Relaxed structures from a DFT study of C on As's site at the Ga core of the 30° Shockley partial in GaAs (F-43m)

They can include metastable forms and reference structures, such as a clean host or a free molecule. Learned potentials proposed many of the starting structures, and made any amorphous part.

The defect in the perfect supercell (As287CGa288), relaxed in r2SCAN:
576
Lattice="20.8284 -19.6372 0 20.8284 19.6372 0 0 0 16.0337" pbc="T T T"
Ga 23.134 -16.367 -0.002
As 16.199 -13.917 -0.002
As 23.141 -13.911 -0.001
Ga 18.511 -13.097 -0.001
Ga 25.455 -13.089 -0.001
As 11.572 -10.64 0
As 18.515 -10.639 -0.001
As 25.461 -10.634 -0.001
Ga 13.886 -9.821 0
Ga 20.829 -9.82 0
As 13.886 -7.364 0
As 20.831 -7.363 0
Ga 9.255 -6.547 0
Ga 16.201 -6.545 0.001
Ga 23.147 -6.546 0
As 9.254 -4.09 0
As 16.202 -4.088 0
As 23.153 -4.091 0.001
Ga 4.617 -3.275 -0.001
Ga 11.569 -3.271 0
Ga 18.518 -3.27 0.001
Ga 25.473 -3.278 -0.001
As 4.623 -0.818 -0.001
As 11.57 -0.814 0
As 18.516 -0.814 0
As 25.467 -0.822 -0.001
Ga 6.937 0.002 -0.001
Ga 13.884 0.006 0
Ga 20.833 0 0.001
As 27.778 2.446 -0.001
As 6.941 2.459 -0.001
As 13.884 2.462 -0.001
As 20.83 2.456 0
Ga 9.254 3.282 -0.001
Ga 16.197 3.284 0
Ga 23.147 3.271 0
Ga 30.096 3.257 -0.001
As 9.258 5.739 -0.001
As 23.144 5.727 0
As 30.09 5.716 0.001
Ga 25.459 6.541 0.001
Ga 32.402 6.539 0
Ga 18.512 6.554 -0.001
As 25.457 8.998 0
Ga 20.823 9.822 0
Ga 27.772 9.813 0.001
As 27.77 12.27 0
Ga 16.171 13.11 0.007
Ga 23.134 13.09 -0.001
As 33.545 -4.083 1.91
Ga 19.665 -16.369 2.003
As 19.671 -13.912 2.003
As 26.613 -13.908 2.003
Ga 15.042 -13.099 2.003
Ga 21.984 -13.092 2.003
As 15.043 -10.64 2.003
As 21.988 -10.636 2.003
As 28.93 -10.631 2.003
Ga 10.415 -9.823 2.005
Ga 17.357 -9.821 2.004
Ga 24.304 -9.816 2.003
Ga 31.243 -9.8 2.002
As 10.414 -7.365 2.004
As 17.359 -7.363 2.004
As 24.308 -7.361 2.003
As 31.252 -7.351 1.993
Ga 12.728 -6.546 2.005
Ga 19.674 -6.545 2.005
Ga 26.626 -6.544 2
Ga 33.575 -6.528 1.989
As 5.779 -4.092 2.003
As 12.728 -4.089 2.005
As 19.677 -4.088 2.005
As 26.66 -4.09 1.988
Ga 8.093 -3.273 2.004
Ga 15.044 -3.27 2.005
Ga 21.995 -3.274 2.005
Ga 28.996 -3.284 1.965
Ga 35.858 -3.298 1.988
As 1.145 -0.821 2
As 8.096 -0.816 2.003
As 15.043 -0.813 2.004
As 21.992 -0.818 2.005
As 28.945 -0.83 1.994
As 35.863 -0.831 1.992
Ga 31.275 -0.061 1.964
Ga 3.46 -0.003 2.002
Ga 10.41 0.005 2.004
Ga 17.358 0.006 2.005
Ga 24.31 -0.005 2.003
Ga 38.169 -0.01 2.002
As 31.257 2.412 1.99
As 38.182 2.449 2.002
As 3.466 2.453 2.002
As 10.412 2.462 2.003
As 17.356 2.463 2.004
As 24.305 2.452 2.004
Ga 5.78 3.274 2.003
Ga 12.726 3.284 2.003
Ga 19.672 3.276 2.005
Ga 26.622 3.264 2.003
Ga 33.559 3.258 1.999
As 12.725 5.741 2.001
As 19.67 5.732 2.003
As 26.617 5.721 2.004
As 33.558 5.718 2.003
Ga 21.986 6.546 2.005
Ga 28.933 6.536 2.005
Ga 8.098 6.553 2.004
Ga 15.034 6.576 1.995
As 15.026 9.037 1.983
As 21.983 9.001 2.003
As 28.93 8.994 2.005
Ga 17.347 9.83 2.001
Ga 24.298 9.817 2.005
As 17.348 12.281 1.999
As 24.295 12.273 2.003
Ga 19.658 13.095 2.001
Ga 26.61 13.088 2.004
As 19.632 15.549 1.982
Ga 21.953 16.361 1.994
As 20.825 -17.184 4.008
Ga 23.138 -16.366 4.008
As 16.201 -13.912 4.008
As 23.142 -13.91 4.008
Ga 18.514 -13.093 4.008
Ga 25.455 -13.09 4.008
As 11.573 -10.642 4.008
As 18.516 -10.636 4.008
As 25.458 -10.635 4.008
Ga 13.886 -9.822 4.008
Ga 20.831 -9.818 4.008
Ga 27.773 -9.816 4.008
As 13.886 -7.364 4.008
As 20.834 -7.361 4.008
As 27.778 -7.363 4.007
Ga 9.254 -6.548 4.009
Ga 16.201 -6.545 4.009
Ga 23.151 -6.545 4.008
Ga 30.096 -6.549 4
As 9.252 -4.091 4.009
As 16.204 -4.088 4.009
As 23.165 -4.09 4.004
As 30.101 -4.095 4.001
As 37.018 -4.09 4.004
Ga 4.613 -3.275 4.005
Ga 11.567 -3.271 4.009
Ga 18.52 -3.27 4.011
Ga 25.49 -3.279 3.996
Ga 32.417 -3.287 3.96
As 4.621 -0.819 4.006
As 11.569 -0.814 4.008
As 18.517 -0.812 4.01
As 25.471 -0.823 4.005
As 32.409 -0.831 4
As 39.335 -0.821 4.005
Ga 6.935 0 4.008
Ga 13.883 0.006 4.008
Ga 20.834 0 4.01
Ga 27.789 -0.014 4.002
Ga 34.721 -0.013 3.999
Ga 41.647 -0.003 4.007
As 27.781 2.443 4.005
As 34.716 2.447 4.006
As 6.939 2.456 4.007
As 13.883 2.463 4.007
As 20.831 2.457 4.009
Ga 30.102 3.243 3.997
Ga 9.253 3.277 4.008
Ga 16.196 3.287 4.005
Ga 23.148 3.27 4.01
Ga 37.027 3.267 4.007
As 9.255 5.732 4.008
As 16.192 5.745 4.001
As 23.144 5.726 4.009
As 30.093 5.706 4.004
Ga 25.46 6.54 4.01
Ga 32.403 6.536 4.008
Ga 11.568 6.556 4.007
Ga 18.51 6.552 4.007
As 11.569 9.009 4.005
As 18.508 9.006 4.005
As 25.456 8.997 4.009
Ga 13.883 9.832 4.005
Ga 20.822 9.822 4.007
Ga 27.772 9.811 4.011
As 13.881 12.283 4.005
As 20.821 12.277 4.005
As 27.769 12.269 4.009
Ga 16.195 13.093 4.008
Ga 23.134 13.091 4.007
As 23.124 15.547 4
Ga 18.5 16.36 4.005
Ga 19.668 -16.367 6.013
As 19.671 -13.91 6.012
As 26.612 -13.908 6.013
Ga 15.044 -13.096 6.013
Ga 21.985 -13.091 6.013
As 15.045 -10.638 6.013
As 21.987 -10.636 6.013
As 28.929 -10.633 6.013
Ga 17.359 -9.819 6.013
Ga 24.302 -9.817 6.013
Ga 31.244 -9.813 6.013
As 10.413 -7.367 6.012
As 17.361 -7.362 6.013
As 24.307 -7.362 6.013
As 31.245 -7.36 6.013
Ga 12.727 -6.547 6.013
Ga 19.676 -6.544 6.013
Ga 26.624 -6.548 6.013
Ga 33.559 -6.539 6.013
As 5.772 -4.091 6.012
As 12.727 -4.089 6.012
As 19.686 -4.087 6.013
As 26.632 -4.093 6.013
As 33.551 -4.086 6.012
Ga 8.089 -3.273 6.013
Ga 15.043 -3.27 6.013
Ga 22.008 -3.274 6.013
Ga 28.95 -3.281 6.013
Ga 35.865 -3.28 6.013
As 1.15 -0.819 6.012
As 8.094 -0.817 6.012
As 15.042 -0.812 6.012
As 21.995 -0.818 6.013
As 28.94 -0.826 6.013
As 35.87 -0.822 6.012
Ga 3.463 -0.001 6.012
Ga 10.409 0.003 6.013
Ga 17.356 0.009 6.013
Ga 24.314 -0.008 6.013
Ga 31.257 -0.02 6.013
Ga 38.181 -0.006 6.012
As 24.308 2.449 6.013
As 31.252 2.438 6.013
As 3.468 2.454 6.012
As 10.411 2.458 6.012
As 17.353 2.468 6.013
As 38.184 2.452 6.012
Ga 5.781 3.274 6.013
Ga 12.724 3.28 6.013
Ga 19.671 3.277 6.013
Ga 26.626 3.261 6.013
Ga 33.563 3.261 6.013
As 12.725 5.736 6.012
As 19.668 5.732 6.012
As 26.619 5.719 6.013
As 33.56 5.72 6.013
Ga 8.098 6.55 6.013
Ga 21.984 6.547 6.013
Ga 28.938 6.525 6.013
Ga 15.039 6.557 6.013
As 15.037 9.01 6.013
As 21.98 9.003 6.012
As 28.932 8.986 6.012
Ga 17.352 9.823 6.013
Ga 24.296 9.818 6.013
Ga 31.243 9.812 6.013
As 17.353 12.276 6.012
As 24.294 12.274 6.012
Ga 19.665 13.092 6.013
Ga 26.608 13.089 6.013
As 19.661 15.547 6.012
Ga 21.973 16.362 6.012
As 20.825 -17.184 8.017
Ga 23.138 -16.365 8.017
As 16.201 -13.912 8.017
As 23.142 -13.909 8.017
Ga 18.514 -13.093 8.018
Ga 25.455 -13.09 8.018
As 11.573 -10.642 8.017
As 18.516 -10.636 8.017
As 25.459 -10.635 8.017
Ga 13.886 -9.822 8.017
Ga 20.831 -9.817 8.018
Ga 27.773 -9.816 8.019
As 13.887 -7.364 8.017
As 20.834 -7.361 8.017
As 27.778 -7.362 8.019
Ga 9.254 -6.548 8.016
Ga 16.201 -6.545 8.017
Ga 23.151 -6.545 8.019
Ga 30.097 -6.55 8.027
As 9.252 -4.091 8.016
As 16.204 -4.088 8.016
As 23.165 -4.09 8.022
As 30.101 -4.095 8.025
As 37.018 -4.09 8.02
Ga 4.613 -3.275 8.02
Ga 11.567 -3.271 8.017
Ga 18.52 -3.27 8.015
Ga 25.49 -3.279 8.03
As 4.621 -0.819 8.017
As 11.569 -0.814 8.017
As 18.517 -0.812 8.015
As 25.471 -0.823 8.02
As 32.409 -0.832 8.025
As 39.335 -0.82 8.019
Ga 6.935 0 8.017
Ga 13.883 0.006 8.017
Ga 20.834 0 8.017
Ga 27.789 -0.014 8.024
Ga 34.721 -0.013 8.026
Ga 41.647 -0.003 8.018
As 27.781 2.443 8.02
As 34.716 2.447 8.019
As 6.939 2.456 8.017
As 13.883 2.463 8.018
As 20.831 2.457 8.016
Ga 30.102 3.243 8.029
Ga 9.253 3.277 8.017
Ga 16.195 3.288 8.02
Ga 23.148 3.27 8.016
Ga 37.027 3.267 8.018
As 9.255 5.732 8.017
As 16.192 5.745 8.024
As 23.144 5.726 8.015
As 30.093 5.706 8.021
Ga 25.46 6.54 8.016
Ga 32.403 6.536 8.018
Ga 11.568 6.555 8.018
Ga 18.51 6.552 8.018
As 11.569 9.009 8.019
As 18.507 9.006 8.02
As 25.456 8.997 8.015
Ga 13.882 9.832 8.021
Ga 20.822 9.822 8.019
Ga 27.772 9.811 8.015
As 13.881 12.283 8.02
As 20.821 12.277 8.019
As 27.769 12.269 8.015
Ga 16.195 13.094 8.018
Ga 23.134 13.091 8.018
As 23.124 15.547 8.023
Ga 18.5 16.36 8.02
Ga 32.417 -3.287 8.065
Ga 19.665 -16.369 10.022
As 19.671 -13.912 10.022
As 26.613 -13.907 10.022
Ga 15.043 -13.099 10.023
Ga 21.984 -13.092 10.022
As 15.044 -10.64 10.021
As 21.989 -10.636 10.022
As 28.93 -10.631 10.023
Ga 10.415 -9.823 10.021
Ga 17.357 -9.82 10.022
Ga 24.304 -9.816 10.023
Ga 31.243 -9.8 10.024
As 10.414 -7.365 10.02
As 17.359 -7.363 10.021
As 24.308 -7.361 10.022
As 31.251 -7.351 10.033
Ga 12.728 -6.546 10.021
Ga 19.674 -6.545 10.021
Ga 26.626 -6.544 10.027
Ga 33.574 -6.527 10.036
As 5.779 -4.092 10.021
As 12.728 -4.089 10.02
As 19.677 -4.088 10.02
As 26.66 -4.09 10.037
Ga 8.093 -3.273 10.021
Ga 15.044 -3.27 10.02
Ga 21.996 -3.274 10.021
Ga 35.858 -3.298 10.036
As 1.145 -0.821 10.024
As 8.096 -0.816 10.021
As 15.043 -0.813 10.021
As 21.992 -0.818 10.021
As 28.945 -0.83 10.031
As 35.863 -0.832 10.033
Ga 3.46 -0.003 10.022
Ga 10.41 0.005 10.022
Ga 17.358 0.006 10.021
Ga 24.31 -0.005 10.024
Ga 38.169 -0.01 10.023
As 31.257 2.412 10.036
As 38.182 2.449 10.022
As 3.466 2.453 10.022
As 10.412 2.462 10.022
As 17.356 2.462 10.021
As 24.305 2.452 10.021
Ga 5.78 3.274 10.022
Ga 12.726 3.284 10.023
Ga 19.673 3.276 10.021
Ga 26.622 3.264 10.023
Ga 33.559 3.258 10.027
As 12.725 5.741 10.024
As 19.67 5.732 10.021
As 26.617 5.721 10.021
As 33.558 5.718 10.022
Ga 21.986 6.546 10.021
Ga 28.933 6.535 10.021
Ga 8.098 6.553 10.022
Ga 15.034 6.577 10.031
As 15.026 9.038 10.043
As 21.983 9.001 10.021
As 28.93 8.994 10.02
Ga 17.348 9.83 10.025
Ga 24.298 9.817 10.021
As 17.346 12.281 10.026
As 24.296 12.273 10.021
Ga 19.657 13.095 10.024
Ga 26.61 13.088 10.021
As 19.631 15.549 10.042
Ga 21.953 16.361 10.03
As 33.544 -4.082 10.115
Ga 28.996 -3.284 10.062
Ga 31.275 -0.061 10.062
As 20.82 -17.188 12.026
Ga 23.134 -16.367 12.027
As 16.199 -13.917 12.027
As 23.141 -13.911 12.026
Ga 18.511 -13.097 12.026
Ga 25.456 -13.089 12.027
As 11.572 -10.64 12.025
As 18.515 -10.639 12.026
As 25.462 -10.634 12.027
Ga 13.886 -9.821 12.025
Ga 20.829 -9.82 12.026
Ga 27.777 -9.81 12.029
As 13.886 -7.364 12.025
As 20.831 -7.363 12.025
As 27.781 -7.359 12.028
Ga 9.255 -6.548 12.025
Ga 16.201 -6.545 12.025
Ga 23.147 -6.546 12.026
Ga 30.094 -6.53 12.048
As 9.254 -4.09 12.025
As 16.202 -4.088 12.025
As 23.154 -4.091 12.025
Ga 4.617 -3.274 12.025
Ga 11.569 -3.271 12.025
Ga 18.518 -3.27 12.025
Ga 25.474 -3.278 12.028
As 4.623 -0.818 12.025
As 11.57 -0.815 12.025
As 18.516 -0.814 12.025
As 25.467 -0.822 12.027
As 39.324 -0.827 12.028
Ga 6.937 0.002 12.026
Ga 13.884 0.006 12.025
Ga 20.833 0 12.025
Ga 27.787 -0.013 12.036
Ga 34.701 -0.018 12.047
Ga 41.638 -0.008 12.028
As 27.778 2.446 12.027
As 34.714 2.442 12.028
As 6.941 2.459 12.025
As 13.884 2.462 12.025
As 20.83 2.456 12.025
Ga 9.254 3.282 12.026
Ga 16.197 3.284 12.026
Ga 23.147 3.271 12.026
Ga 30.095 3.257 12.027
Ga 37.023 3.261 12.028
As 9.258 5.739 12.026
As 16.195 5.741 12.027
As 23.144 5.727 12.025
As 30.09 5.716 12.024
Ga 25.459 6.542 12.025
Ga 32.402 6.539 12.025
Ga 11.57 6.566 12.028
Ga 18.512 6.554 12.026
As 11.572 9.022 12.028
As 18.509 9.008 12.027
As 25.457 8.998 12.025
Ga 20.823 9.821 12.025
Ga 27.772 9.813 12.025
As 20.82 12.276 12.026
As 27.77 12.27 12.025
Ga 16.172 13.111 12.021
Ga 23.134 13.09 12.026
As 23.13 15.546 12.026
As 30.185 -4.085 12.067
As 36.94 -4.081 12.086
As 32.426 -0.915 12.066
Ga 13.867 9.889 12.053
As 13.848 12.354 12.085
Ga 18.441 16.356 12.053
Ga 32.595 -3.414 12.359
Ga 19.648 -16.387 14.029
As 19.663 -13.925 14.029
As 26.622 -13.897 14.029
Ga 15.043 -13.096 14.03
Ga 21.977 -13.1 14.03
As 15.044 -10.638 14.029
As 21.984 -10.642 14.03
As 28.956 -10.602 14.03
Ga 10.415 -9.823 14.03
Ga 17.358 -9.82 14.03
Ga 24.299 -9.821 14.03
Ga 31.275 -9.748 14.03
As 10.414 -7.365 14.029
As 17.359 -7.363 14.029
As 24.302 -7.365 14.03
As 31.314 -7.284 14.029
Ga 12.728 -6.546 14.03
Ga 19.674 -6.545 14.03
Ga 26.619 -6.547 14.03
Ga 33.555 -6.134 14.027
As 5.779 -4.092 14.029
As 12.728 -4.089 14.029
As 19.677 -4.089 14.03
As 26.629 -4.093 14.03
C 33.559 -4.091 14.03
Ga 35.482 -3.41 14.029
Ga 8.094 -3.273 14.029
Ga 15.043 -3.27 14.03
Ga 21.995 -3.274 14.03
Ga 28.955 -3.298 14.03
As 35.821 -0.912 14.029
As 1.149 -0.819 14.029
As 8.097 -0.816 14.029
As 15.043 -0.813 14.029
As 21.99 -0.818 14.03
As 28.949 -0.833 14.03
Ga 38.131 -0.057 14.029
Ga 3.463 0.001 14.029
Ga 10.411 0.004 14.029
Ga 17.358 0.006 14.03
Ga 24.308 -0.005 14.03
Ga 31.275 -0.019 14.031
As 31.249 2.441 14.029
As 38.163 2.416 14.029
As 3.47 2.458 14.029
As 10.412 2.461 14.029
As 17.356 2.463 14.029
As 24.305 2.452 14.03
Ga 5.785 3.282 14.029
Ga 12.726 3.283 14.029
Ga 19.672 3.276 14.03
Ga 26.621 3.266 14.03
Ga 33.559 3.265 14.03
As 12.727 5.739 14.029
As 19.67 5.732 14.029
As 26.617 5.723 14.029
As 33.558 5.723 14.029
Ga 21.986 6.547 14.03
Ga 28.933 6.535 14.03
Ga 8.11 6.574 14.03
Ga 15.037 6.567 14.029
As 15.036 9.024 14.03
As 21.983 9.002 14.029
As 28.93 8.994 14.029
Ga 17.35 9.838 14.029
Ga 24.298 9.817 14.03
As 17.338 12.288 14.03
As 24.296 12.272 14.029
Ga 19.651 13.091 14.029
Ga 26.61 13.089 14.029
As 19.649 15.545 14.029
Ga 21.964 16.362 14.029
Ga 32.594 -3.416 15.701
As 20.82 -17.189 16.032
Ga 27.777 -9.81 16.031
As 27.782 -7.359 16.031
Ga 30.095 -6.53 16.012
As 30.185 -4.085 15.993
As 36.94 -4.082 15.971
As 32.426 -0.916 15.993
As 39.324 -0.827 16.03
Ga 27.787 -0.013 16.025
Ga 34.7 -0.018 16.012
Ga 41.638 -0.008 16.03
As 34.714 2.442 16.031
Ga 37.023 3.261 16.03
As 16.195 5.741 16.032
Ga 11.57 6.567 16.031
As 11.573 9.023 16.03
As 18.509 9.008 16.032
Ga 13.868 9.892 16.008
As 20.82 12.276 16.031
As 13.847 12.355 15.971
As 23.13 15.546 16.031
Ga 18.439 16.356 16.006
